Relaxed crystal structures

MnTcO3 (R-3), relaxed in r2SCAN+U:
{"group": "R-3", "cell": {"a": 5.288, "c": 27.648}, "sites": [["Mn", "6c", 0, 0, 0.0741], ["Mn", "6c", 0, 0, 0.1798], ["Tc", "6c", 0, 0, 0.3308], ["Tc", "6c", 0, 0, 0.4239], ["O", "18f", 0.6676, -0.0295, 0.123], ["O", "18f", 0.3091, -0.0175, 0.3731]]}
